Relaxed structures: Pm-3m SrMg(100) on Fm-3m Cu(111)

3 cells of SrMg(100) on 10 of Cu(111), with [010] along [1-21]; the film is strained by +4.6% and +0.7% in the plane and −2.9% along its normal. The learned potential PET-MAD placed the film on the substrate, for up to three pairs of terminations. DFT then relaxed up to 6 Å on each side of the interface, with the rest of the substrate held and the rest of the film rigid, and the same atoms of each slab alone.

The interface (60 Cu, 9 Mg and 9 Sr atoms), relaxed in r2SCAN+rVV10:
78
Lattice="0 4.3716 0 -12.6197 0 0 0 0 34.56" pbc="T T F"
Cu -11.357 0.724 6.508
Cu -8.833 0.724 6.508
Cu -6.309 0.724 6.508
Cu -3.785 0.724 6.508
Cu -1.261 0.724 6.508
Cu -10.095 2.909 6.508
Cu -7.571 2.909 6.508
Cu -5.047 2.909 6.508
Cu -2.523 2.909 6.508
Cu 0.001 2.909 6.508
Cu -10.096 1.452 8.535
Cu -7.572 1.452 8.535
Cu -5.048 1.452 8.535
Cu -2.524 1.452 8.535
Cu 0 1.452 8.535
Cu -11.358 3.638 8.535
Cu -8.834 3.638 8.535
Cu -6.31 3.638 8.535
Cu -3.786 3.638 8.535
Cu -1.262 3.638 8.535
Cu -12.615 0.002 10.568
Cu -10.091 0.002 10.568
Cu -7.567 0.002 10.568
Cu -5.043 0.002 10.568
Cu -2.519 0.002 10.568
Cu -11.353 2.188 10.568
Cu -8.829 2.188 10.568
Cu -6.305 2.188 10.568
Cu -3.781 2.188 10.568
Cu -1.257 2.188 10.568
Cu -11.353 0.734 12.619
Cu -8.828 0.73 12.611
Cu -6.305 0.73 12.613
Cu -3.779 0.731 12.615
Cu -1.257 0.732 12.612
Cu -12.615 2.918 12.613
Cu -10.091 2.916 12.616
Cu -7.567 2.922 12.608
Cu -5.042 2.914 12.62
Cu -2.519 2.922 12.609
Cu -7.573 1.489 14.638
Cu -2.507 1.493 14.644
Cu -5.042 1.433 14.658
Cu -10.069 1.454 14.664
Cu -0.014 1.468 14.66
Cu -8.837 3.646 14.657
Cu -6.297 3.647 14.67
Cu -3.788 3.649 14.672
Cu -11.353 3.652 14.665
Cu -1.252 3.651 14.656
Cu -7.6 0.081 16.629
Cu -2.49 0.086 16.636
Cu -11.339 2.121 16.641
Cu -0.021 0.038 16.72
Cu -6.279 2.132 16.682
Cu -3.807 2.132 16.678
Cu -10.078 0.005 16.761
Cu -8.826 2.239 16.796
Cu -1.25 2.257 16.82
Cu -5.045 4.305 16.857
Mg -7.104 3.31 18.736
Mg -3.028 3.313 18.739
Mg -11.489 3.353 18.748
Sr -9.3 1.139 19.984
Sr -0.929 1.135 20.119
Sr -5.082 1.141 20.152
Mg -11.388 3.325 21.981
Mg -7.237 3.325 21.99
Mg -2.995 3.324 22.036
Sr -9.309 1.139 24.115
Sr -5.103 1.139 24.115
Sr -0.896 1.139 24.115
Mg -11.416 3.32 26.12
Mg -7.21 3.32 26.12
Mg -3.003 3.32 26.12
Sr -9.314 1.137 28.151
Sr -5.108 1.137 28.151
Sr -0.901 1.137 28.151

The strained slab of Pm-3m SrMg(100) alone (9 Mg and 9 Sr atoms), relaxed in r2SCAN+rVV10:
18
Lattice="0 4.3716 0 -12.6197 0 0 0 0 23.04" pbc="T T F"
Mg -11.362 3.333 6.531
Mg -7.078 3.334 6.538
Mg -3.16 3.333 6.527
Sr -0.912 1.148 8.37
Sr -9.275 1.154 8.409
Sr -5.1 1.152 8.499
Mg -11.417 3.336 10.431
Mg -7.213 3.339 10.489
Mg -2.968 3.337 10.476
Sr -9.301 1.149 12.477
Sr -5.094 1.149 12.477
Sr -0.887 1.149 12.477
Mg -11.408 3.33 14.482
Mg -7.201 3.33 14.482
Mg -2.994 3.33 14.482
Sr -9.306 1.147 16.513
Sr -5.099 1.147 16.513
Sr -0.892 1.147 16.513

The interface (60 Cu, 9 Mg and 9 Sr atoms), relaxed in r2SCAN+rVV10:
78
Lattice="0 4.3716 0 -12.6197 0 0 0 0 35.84" pbc="T T F"
Cu -11.357 0.724 6.507
Cu -8.833 0.724 6.507
Cu -6.309 0.724 6.507
Cu -3.785 0.724 6.507
Cu -1.261 0.724 6.507
Cu -10.095 2.909 6.507
Cu -7.571 2.909 6.507
Cu -5.047 2.909 6.507
Cu -2.523 2.909 6.507
Cu 0.001 2.909 6.507
Cu -10.096 1.452 8.534
Cu -7.572 1.452 8.534
Cu -5.048 1.452 8.534
Cu -2.524 1.452 8.534
Cu 0 1.452 8.534
Cu -11.358 3.638 8.534
Cu -8.834 3.638 8.534
Cu -6.31 3.638 8.534
Cu -3.786 3.638 8.534
Cu -1.262 3.638 8.534
Cu -12.615 0.002 10.567
Cu -10.091 0.002 10.567
Cu -7.567 0.002 10.567
Cu -5.043 0.002 10.567
Cu -2.519 0.002 10.567
Cu -11.353 2.188 10.567
Cu -8.829 2.188 10.567
Cu -6.305 2.188 10.567
Cu -3.781 2.188 10.567
Cu -1.257 2.188 10.567
Cu -11.353 0.72 12.61
Cu -8.831 0.731 12.599
Cu -6.301 0.724 12.606
Cu -3.785 0.724 12.606
Cu -1.256 0.731 12.599
Cu -12.614 2.917 12.617
Cu -10.092 2.917 12.617
Cu -7.567 2.921 12.616
Cu -5.043 2.915 12.618
Cu -2.52 2.921 12.615
Cu -12.6 1.45 14.636
Cu -10.107 1.45 14.636
Cu -7.556 1.445 14.617
Cu -2.53 1.445 14.617
Cu -5.044 1.455 14.65
Cu -11.353 3.639 14.689
Cu -8.829 3.677 14.659
Cu -6.308 3.654 14.678
Cu -3.78 3.654 14.677
Cu -1.258 3.676 14.658
Cu -8.817 2.174 16.552
Cu -1.271 2.176 16.555
Cu -11.353 2.174 16.729
Cu -6.332 2.174 16.658
Cu -3.755 2.174 16.655
Cu -12.614 4.367 16.775
Cu -10.093 4.366 16.777
Cu -7.571 4.366 16.824
Cu -5.044 4.365 16.751
Cu -2.517 4.367 16.824
Sr -9.247 2.203 19.315
Sr -5.031 2.206 19.329
Sr -0.813 2.193 19.316
Mg -11.339 0.012 21.526
Mg -7.137 0.015 21.528
Mg -2.923 0.013 21.527
Sr -9.235 2.199 23.417
Sr -5.029 2.199 23.415
Sr -0.823 2.199 23.417
Mg -11.339 0.013 25.418
Mg -7.132 0.013 25.418
Mg -2.925 0.013 25.418
Sr -9.236 2.199 27.461
Sr -5.03 2.199 27.461
Sr -0.823 2.199 27.461
Mg -11.341 0.01 29.356
Mg -7.134 0.01 29.356
Mg -2.928 0.01 29.356

The strained slab of Pm-3m SrMg(100) alone (9 Mg and 9 Sr atoms), relaxed in r2SCAN+rVV10:
18
Lattice="0 4.3716 0 -12.6197 0 0 0 0 23.04" pbc="T T F"
Sr -9.236 2.201 6.54
Sr -5.029 2.201 6.541
Sr -0.822 2.201 6.542
Mg -11.335 0.011 8.573
Mg -7.132 0.011 8.57
Mg -2.926 0.011 8.572
Sr -9.232 2.196 10.561
Sr -5.029 2.196 10.56
Sr -0.822 2.196 10.56
Mg -11.337 0.011 12.563
Mg -7.131 0.011 12.563
Mg -2.924 0.011 12.563
Sr -9.235 2.197 14.606
Sr -5.029 2.197 14.606
Sr -0.822 2.197 14.606
Mg -11.34 0.008 16.5
Mg -7.133 0.008 16.5
Mg -2.927 0.008 16.5
